Relaxed structures: Fm-3m SrF2(110) on Imma MgB7(001)

5 cells of SrF2(110) on 2 of MgB7(001), with [001] along [100]; the film is strained by +3.1% and +2.1% in the plane and −2.2% along its normal. The learned potential PET-MAD placed the film on the substrate, for up to three pairs of terminations. DFT then relaxed up to 6 Å on each side of the interface, with the rest of the substrate held and the rest of the film rigid, and the same atoms of each slab alone.

The interface (224 B, 90 F, 32 Mg and 45 Sr atoms), relaxed in r2SCAN+rVV10:
391
Lattice="5.9545 0 0 0 20.832 0 0 0 48" pbc="T T F"
Mg 4.224 2.604 7.104
Mg 4.224 13.02 7.104
B 2.976 0.795 7.707
B 2.973 4.412 7.704
B 2.976 11.211 7.707
B 2.973 14.828 7.704
B 2.128 5.84 7.874
B 3.811 5.856 7.872
B 2.132 9.782 7.871
B 3.813 9.765 7.873
B 2.128 16.256 7.874
B 3.811 16.272 7.872
B 2.132 20.198 7.871
B 3.813 20.181 7.873
Mg 0.066 7.788 7.964
Mg 0.066 18.203 7.964
B 0.018 1.772 8.335
B 0.018 3.437 8.335
B 0.018 12.188 8.335
B 0.018 13.853 8.335
B 4.506 0.82 8.638
B 1.458 0.854 8.618
B 1.456 4.353 8.621
B 4.503 4.387 8.641
B 4.506 11.236 8.638
B 1.458 11.27 8.618
B 1.456 14.769 8.621
B 4.503 14.803 8.641
B 2.967 6.96 8.945
B 2.97 8.664 8.945
B 2.967 17.376 8.945
B 2.97 19.079 8.945
B 2.972 1.749 9.232
B 2.972 3.457 9.231
B 2.972 12.165 9.232
B 2.972 13.873 9.231
B 1.463 6.008 9.457
B 4.486 6.025 9.457
B 1.463 9.613 9.454
B 4.486 9.598 9.457
B 1.463 16.424 9.457
B 4.486 16.441 9.457
B 1.463 20.029 9.454
B 4.486 20.014 9.457
B 5.952 6.729 10.029
B 5.952 8.891 10.024
B 5.952 17.145 10.029
B 5.952 19.307 10.024
B 2.047 0.68 10.361
B 3.905 0.677 10.366
B 2.049 4.525 10.362
B 3.904 4.53 10.367
B 2.047 11.096 10.361
B 3.905 11.093 10.366
B 2.049 14.941 10.362
B 3.904 14.946 10.367
Mg 0.053 2.602 10.481
B 2.976 6.04 10.506
B 2.977 9.583 10.507
Mg 0.053 13.018 10.481
B 2.976 16.456 10.506
B 2.977 19.998 10.507
Mg 1.499 7.813 11.109
Mg 4.457 7.813 11.117
Mg 1.499 18.229 11.109
Mg 4.457 18.229 11.117
B 0.001 6.072 11.699
B 0 9.551 11.695
B 0.001 16.488 11.699
B 0 19.967 11.695
B 0.939 0.661 11.797
B 5.013 0.662 11.795
B 0.94 4.546 11.797
B 5.014 4.545 11.795
B 0.939 11.077 11.797
B 5.013 11.078 11.795
B 0.94 14.962 11.797
B 5.014 14.961 11.795
Mg 2.977 2.604 12.022
Mg 2.977 13.02 12.022
B 2.977 6.684 12.185
B 2.977 8.94 12.185
B 2.977 17.1 12.185
B 2.977 19.356 12.185
B 1.471 6.022 12.757
B 4.483 6.022 12.757
B 1.471 9.601 12.757
B 4.483 9.601 12.757
B 1.471 16.438 12.757
B 4.484 16.438 12.757
B 1.471 20.017 12.757
B 4.484 20.017 12.757
B 0 1.733 12.921
B 0 3.475 12.921
B 0 12.149 12.921
B 0 13.891 12.921
B 0 6.941 13.317
B 0 8.683 13.317
B 0 17.357 13.317
B 0 19.099 13.317
B 1.471 0.815 13.48
B 4.483 0.815 13.48
B 1.471 4.394 13.48
B 4.484 4.394 13.48
B 1.471 11.23 13.48
B 4.483 11.23 13.48
B 1.471 14.809 13.48
B 4.484 14.809 13.48
B 2.977 1.476 14.052
B 2.977 3.732 14.052
B 2.977 11.892 14.052
B 2.977 14.148 14.052
Mg 2.977 7.812 14.215
Mg 2.977 18.228 14.215
B 0.927 5.874 14.44
B 5.027 5.874 14.44
B 0.927 9.75 14.44
B 5.027 9.75 14.44
B 0.927 16.29 14.44
B 5.027 16.29 14.44
B 0.927 20.166 14.44
B 5.027 20.166 14.44
B 0 0.861 14.545
B 0 4.347 14.545
B 0 11.277 14.545
B 0 14.763 14.545
Mg 1.489 2.604 15.142
Mg 4.466 2.604 15.142
Mg 1.489 13.02 15.142
Mg 4.466 13.02 15.142
B 2.977 0.861 15.738
B 2.977 4.347 15.738
B 2.977 11.277 15.738
B 2.977 14.763 15.738
B 2.05 5.874 15.843
B 3.904 5.874 15.843
B 2.05 9.75 15.843
B 3.904 9.75 15.843
B 2.05 16.29 15.843
B 3.904 16.29 15.843
B 2.05 20.166 15.843
B 3.904 20.166 15.843
Mg 0 7.812 16.068
Mg 0 18.228 16.068
B 0 1.476 16.231
B 0 3.732 16.231
B 0 11.892 16.231
B 0 14.148 16.231
B 1.506 0.815 16.803
B 4.448 0.815 16.803
B 1.506 4.394 16.803
B 4.448 4.394 16.803
B 1.506 11.23 16.803
B 4.448 11.23 16.803
B 1.506 14.809 16.803
B 4.448 14.809 16.803
B 2.977 6.941 16.967
B 2.977 8.683 16.967
B 2.977 17.357 16.967
B 2.977 19.099 16.967
B 2.977 1.733 17.363
B 2.977 3.475 17.363
B 2.977 12.149 17.363
B 2.977 13.891 17.363
B 1.506 6.022 17.526
B 4.448 6.022 17.526
B 1.506 9.601 17.526
B 4.448 9.601 17.526
B 1.506 16.438 17.526
B 4.448 16.438 17.526
B 1.506 20.017 17.526
B 4.448 20.017 17.526
B 0 6.684 18.099
B 0 8.94 18.099
B 0 17.1 18.099
B 0 19.356 18.099
Mg 0.24 2.594 18.286
Mg 0.199 12.996 18.284
B 2.045 0.658 18.498
B 3.905 0.65 18.482
B 2.047 4.548 18.492
B 3.909 4.56 18.483
B 2.05 11.074 18.485
B 3.914 11.061 18.483
B 2.047 14.972 18.491
B 3.905 14.978 18.479
B 2.971 6.078 18.59
B 2.976 9.547 18.588
B 2.97 16.5 18.591
B 2.967 19.962 18.588
Mg 1.469 7.812 19.221
Mg 4.475 7.809 19.215
Mg 1.464 18.233 19.217
Mg 4.476 18.234 19.222
B 5.946 6.031 19.783
B 0 9.58 19.776
Mg 3.242 12.984 19.847
B 5.948 16.443 19.786
B 5.943 19.995 19.77
B 0.918 0.68 19.946
B 5.019 0.67 19.928
Mg 3.298 2.579 19.857
B 0.918 4.513 19.916
B 5.026 4.525 19.915
B 0.937 11.094 19.903
B 5.039 11.089 19.925
B 0.918 14.933 19.907
B 5.024 14.94 19.894
B 2.966 6.692 20.277
B 2.978 8.944 20.268
B 2.966 17.134 20.292
B 2.96 19.351 20.267
B 1.499 6.001 20.845
B 4.43 5.995 20.849
B 1.505 9.622 20.836
B 4.413 16.422 20.836
B 4.438 20.029 20.835
B 4.459 9.641 20.858
B 1.521 16.425 20.854
B 1.472 20.031 20.856
B 5.913 3.443 21.039
B 5.952 12.153 21.013
B 5.932 13.83 20.971
B 5.92 1.738 21.062
B 5.933 17.36 21.347
B 5.926 19.098 21.329
B 5.932 6.943 21.361
B 5.942 8.688 21.358
B 1.476 4.341 21.64
B 4.398 4.334 21.628
B 1.508 11.284 21.626
B 1.505 14.725 21.645
B 4.395 14.728 21.616
B 1.468 0.83 21.692
B 4.4 0.835 21.656
B 4.444 11.295 21.666
B 2.962 3.43 21.922
B 2.962 13.824 21.941
B 2.946 1.756 21.972
B 2.972 12.166 21.954
B 0.699 5.739 22.313
Mg 3.341 7.912 22.318
B 0.72 9.889 22.309
B 5.914 14.782 22.438
B 0.77 16.179 22.369
B 5.123 16.189 22.374
B 5.018 5.848 22.507
B 5.038 9.775 22.539
Mg 2.867 18.515 22.465
B 0.799 20.144 22.477
B 5.039 20.127 22.462
B 5.89 0.787 22.594
B 5.867 4.338 22.624
B 0.017 11.341 22.649
Mg 1.429 2.79 23.45
Mg 1.408 13.073 23.611
F 0.006 1.454 23.984
F 2.435 7.794 23.993
F 2.954 17.776 24.334
Sr 4.291 3.198 25.019
F 1.919 3.775 25
Sr 4.444 11.573 24.981
F 2.754 13.527 25.069
F 0.007 13.639 25.062
Sr 4.348 15.603 25.108
Sr 4.54 7.342 25.201
Sr 4.376 19.735 25.198
F 3.273 1.033 25.396
F 5.441 17.652 25.585
F 5.1 9.485 25.94
F 4.906 5.192 26.096
F 5.879 2.805 26.933
F 2.866 11.405 26.942
Sr 1.352 5.093 27.043
F 2.894 7.321 26.974
F 2.86 15.696 27.011
Sr 1.36 17.695 27.038
F 0.015 19.953 27.019
Sr 1.584 1.049 27.135
Sr 1.344 9.388 27.094
F 5.943 11.633 27.075
Sr 1.415 13.564 27.146
F 5.886 15.527 27.112
F 2.874 19.638 27.097
F 0.152 7.282 27.162
F 2.875 3.12 27.278
Sr 4.464 3.111 29.044
F 2.929 5.236 29.046
Sr 4.412 7.242 29.007
F 2.921 9.367 29.024
Sr 4.415 11.418 29.018
F 2.973 13.535 29.032
F 5.9 17.71 29.03
F 3.021 0.971 29.09
F 5.947 1.009 29.095
F 5.904 5.133 29.058
F 5.88 9.391 29.069
F 5.87 13.539 29.124
Sr 4.418 15.624 29.077
F 2.945 17.673 29.059
Sr 4.452 19.778 29.074
F 2.93 3.108 31.05
F 2.93 7.275 31.05
F 2.93 11.441 31.05
F 2.93 15.607 31.05
F 2.93 19.774 31.05
Sr 1.463 1.024 31.05
F 5.951 3.106 31.05
Sr 1.463 5.191 31.05
F 5.951 7.273 31.05
Sr 1.463 9.357 31.05
F 5.951 11.439 31.05
Sr 1.463 13.523 31.05
F 5.951 15.606 31.05
Sr 1.463 17.69 31.05
F 5.951 19.772 31.05
F 2.973 1.023 33.046
F 5.907 1.025 33.045
Sr 4.441 3.107 33.046
F 2.973 5.189 33.046
F 5.907 5.191 33.045
Sr 4.441 7.274 33.046
F 2.973 9.356 33.046
F 5.907 9.358 33.045
Sr 4.441 11.44 33.046
F 2.973 13.522 33.046
F 5.907 13.524 33.045
Sr 4.441 15.607 33.046
F 2.973 17.689 33.046
F 5.907 17.691 33.045
Sr 4.441 19.773 33.046
Sr 1.463 1.024 35.041
F 2.93 3.108 35.041
F 5.951 3.106 35.041
Sr 1.463 5.191 35.041
F 2.93 7.275 35.041
F 5.951 7.273 35.041
Sr 1.463 9.357 35.041
F 2.93 11.441 35.041
F 5.951 11.439 35.041
Sr 1.463 13.523 35.041
F 2.93 15.607 35.041
F 5.951 15.606 35.041
Sr 1.463 17.69 35.041
F 2.93 19.774 35.041
F 5.951 19.772 35.041
F 2.971 1.023 37.05
Sr 4.441 3.109 37.01
F 2.971 5.189 37.05
Sr 4.441 7.275 37.01
F 2.971 9.356 37.05
Sr 4.441 11.441 37.01
F 2.971 13.522 37.05
Sr 4.441 15.608 37.01
F 2.971 17.689 37.05
Sr 4.441 19.774 37.01
F 5.915 1.023 37.05
F 5.915 5.189 37.05
F 5.915 9.356 37.05
F 5.915 13.522 37.05
F 5.915 17.689 37.05
F 2.925 3.106 39.008
F 5.954 3.105 39.007
F 2.925 7.272 39.008
F 5.954 7.271 39.007
F 2.925 11.438 39.008
F 5.954 11.437 39.007
F 2.925 15.605 39.008
F 5.954 15.604 39.007
F 2.925 19.771 39.008
F 5.954 19.77 39.007
Sr 1.463 1.022 39.111
Sr 1.463 5.188 39.111
Sr 1.463 9.354 39.111
Sr 1.463 13.521 39.111
Sr 1.463 17.687 39.111
Sr 4.441 3.103 40.863
Sr 4.441 7.27 40.863
Sr 4.441 11.436 40.863
Sr 4.441 15.602 40.863
Sr 4.441 19.769 40.863
F 3.082 1.021 40.999
F 5.801 1.02 40.998
F 3.082 5.187 40.999
F 5.801 5.187 40.998
F 3.082 9.353 40.999
F 5.801 9.353 40.998
F 3.082 13.52 40.999
F 5.801 13.52 40.998
F 3.082 17.686 40.999
F 5.801 17.686 40.998

The strained slab of Fm-3m SrF2(110) alone (90 F and 45 Sr atoms), relaxed in r2SCAN+rVV10:
135
Lattice="5.9545 0 0 0 20.832 0 0 0 30.24" pbc="T T F"
F 2.986 1.117 7.168
F 5.706 1.116 7.165
F 2.988 5.284 7.168
F 5.706 5.285 7.171
F 2.987 9.45 7.168
F 5.705 9.449 7.168
F 2.989 13.618 7.168
F 5.704 13.617 7.169
F 2.987 17.783 7.167
F 5.707 17.784 7.167
Sr 4.347 3.199 7.302
Sr 4.347 7.368 7.304
Sr 4.346 11.534 7.304
Sr 4.347 15.701 7.304
Sr 4.345 19.866 7.303
Sr 1.368 1.12 9.052
Sr 1.37 5.286 9.052
Sr 1.369 9.451 9.053
Sr 1.369 13.619 9.052
Sr 1.369 17.785 9.053
F 2.832 3.202 9.159
F 5.861 3.201 9.159
F 2.832 7.37 9.159
F 5.862 7.37 9.16
F 2.832 11.536 9.16
F 5.86 11.534 9.158
F 2.832 15.702 9.159
F 5.861 15.701 9.159
F 2.831 19.868 9.159
F 5.86 19.867 9.158
F 2.874 1.12 11.118
F 5.818 1.12 11.119
F 2.875 5.286 11.119
F 5.818 5.286 11.118
F 2.874 9.453 11.118
F 5.817 9.454 11.119
F 2.874 13.62 11.118
F 5.818 13.619 11.118
F 2.874 17.785 11.118
F 5.817 17.786 11.118
Sr 4.346 3.204 11.157
Sr 4.346 7.37 11.158
Sr 4.346 11.537 11.158
Sr 4.346 15.703 11.158
Sr 4.346 19.87 11.158
Sr 1.369 1.121 13.126
F 2.835 3.205 13.126
F 5.856 3.203 13.126
Sr 1.369 5.288 13.126
F 2.835 7.372 13.126
F 5.856 7.37 13.126
Sr 1.369 9.454 13.126
F 2.835 11.538 13.126
F 5.856 11.536 13.126
Sr 1.369 13.62 13.126
F 2.835 15.704 13.126
F 5.856 15.703 13.126
Sr 1.369 17.787 13.126
F 2.835 19.871 13.126
F 5.856 19.869 13.126
F 2.878 1.12 15.122
F 5.812 1.122 15.121
Sr 4.346 3.204 15.122
F 2.878 5.287 15.122
F 5.812 5.288 15.121
Sr 4.346 7.371 15.122
F 2.878 9.453 15.122
F 5.812 9.455 15.121
Sr 4.346 11.537 15.122
F 2.878 13.619 15.122
F 5.812 13.621 15.121
Sr 4.346 15.704 15.122
F 2.878 17.786 15.122
F 5.812 17.788 15.121
Sr 4.346 19.87 15.122
Sr 1.369 1.121 17.117
F 2.835 3.205 17.117
F 5.856 3.203 17.117
Sr 1.369 5.288 17.117
F 2.835 7.372 17.117
F 5.856 7.37 17.117
Sr 1.369 9.454 17.117
F 2.835 11.538 17.117
F 5.856 11.536 17.117
Sr 1.369 13.62 17.117
F 2.835 15.704 17.117
F 5.856 15.703 17.117
Sr 1.369 17.787 17.117
F 2.835 19.871 17.117
F 5.856 19.869 17.117
F 2.876 1.12 19.126
F 5.82 1.12 19.126
Sr 4.346 3.206 19.086
F 2.876 5.287 19.126
F 5.82 5.286 19.126
Sr 4.346 7.372 19.086
F 2.876 9.453 19.126
F 5.82 9.453 19.126
Sr 4.346 11.539 19.086
F 2.876 13.619 19.126
F 5.82 13.619 19.126
Sr 4.346 15.705 19.086
F 2.876 17.786 19.126
F 5.82 17.786 19.126
Sr 4.346 19.871 19.086
F 2.831 3.203 21.084
F 5.859 3.202 21.083
F 2.831 7.369 21.084
F 5.859 7.368 21.083
F 2.831 11.535 21.084
F 5.859 11.534 21.083
F 2.831 15.702 21.084
F 5.859 15.701 21.083
F 2.831 19.868 21.084
F 5.859 19.867 21.083
Sr 1.368 1.119 21.187
Sr 1.368 5.285 21.187
Sr 1.368 9.451 21.187
Sr 1.368 13.618 21.187
Sr 1.368 17.784 21.187
Sr 4.346 3.2 22.938
Sr 4.346 7.367 22.938
Sr 4.346 11.533 22.938
Sr 4.346 15.699 22.938
Sr 4.346 19.866 22.938
F 2.987 1.118 23.075
F 5.706 1.117 23.074
F 2.987 5.284 23.075
F 5.706 5.284 23.074
F 2.987 9.45 23.075
F 5.706 9.45 23.074
F 2.987 13.617 23.075
F 5.706 13.617 23.074
F 2.987 17.783 23.075
F 5.706 17.783 23.074
